Sn2Hg2ZnSe5 (I-4m2)

This crystal was derived from Cd2Hg2ZnSe5 (I-4m2; itself a constructed crystal) by replacing Cd by Sn.

How was it computed?
The geometry is from r2SCAN (VASP, 450 eV cutoff) under symmetry constraints. Single-point runs followed with the hybrid HSE06 (VASP). Values from PBEsol (VASP) and the machine-learned potential PET-MAD-S 1.6 follow a separate relaxation.

Computing times, on virtual CPUs of a shared AMD EPYC server
Method | k-points | One run
r2SCAN (VASP) | 5×5×5 | 3.9 min on 6 CPUs
PBEsol (VASP) | 5×5×5 | 3.5 min on 1 CPU
SCAN (VASP) | 5×5×5 | 14 min on 2 CPUs
HSE06 (VASP) | 3×3×3 | 3.3 min on 16 CPUs
PET-MAD-S 1.6 | n/a | under 1 s on 1 CPU
One run is the wall time to compute the 10-atom cell from scratch, at fixed geometry with those k-points, plus any analysis of its bands, orbitals and charges, which differs between methods.

A machine-learned potential finds that this structure, once disturbed, distorts and gains at least 70 meV per atom. Spin-orbit coupling is left out of the properties listed below, though the crystal holds Hg.

Where are the atoms?
The crystal is tetragonal, I-4m2 (No. 119), with a = 4.339 Å, c = 33.097 Å. Its sites are Zn 2a (0, 0, 0); Se 2c (0, 1/2, 1/4), 4f (0, 1/2, 0.0381), 4f (1/2, 0, 0.1545); Sn 4e (0, 0, 0.4029); Hg 4e (0, 0, 0.2027). Zn has 4 Se at 2.51 Å; Sn has 4 Se at 2.88 to 2.92 Å; Hg has 4 Se at 2.68 to 2.69 Å.

What does the calculation predict?
Property | Method and value
Band gap (eV) | r2SCAN gives 0.47, HSE06 gives 0.88, PBEsol gives 0.26
Formation energy (eV/atom) | r2SCAN gives −0.258, PBEsol gives −0.207, PET-MAD-S 1.6 gives −0.265
Volume per atom (Å³) | r2SCAN gives 31.16, PBEsol gives 30.48, PET-MAD-S 1.6 gives 31.27
Harmonic-mean electron mass (m_e) | r2SCAN gives 0.386
Harmonic-mean hole mass (m_e) | r2SCAN gives 1.79

In r2SCAN the gap is indirect; the valence edge is mainly Se p and Sn s.

What is known of its stability?
At 0 K, PET-MAD-S 1.6 finds it unstable, with imaginary vibration at the zone centre (down to 45i cm⁻¹).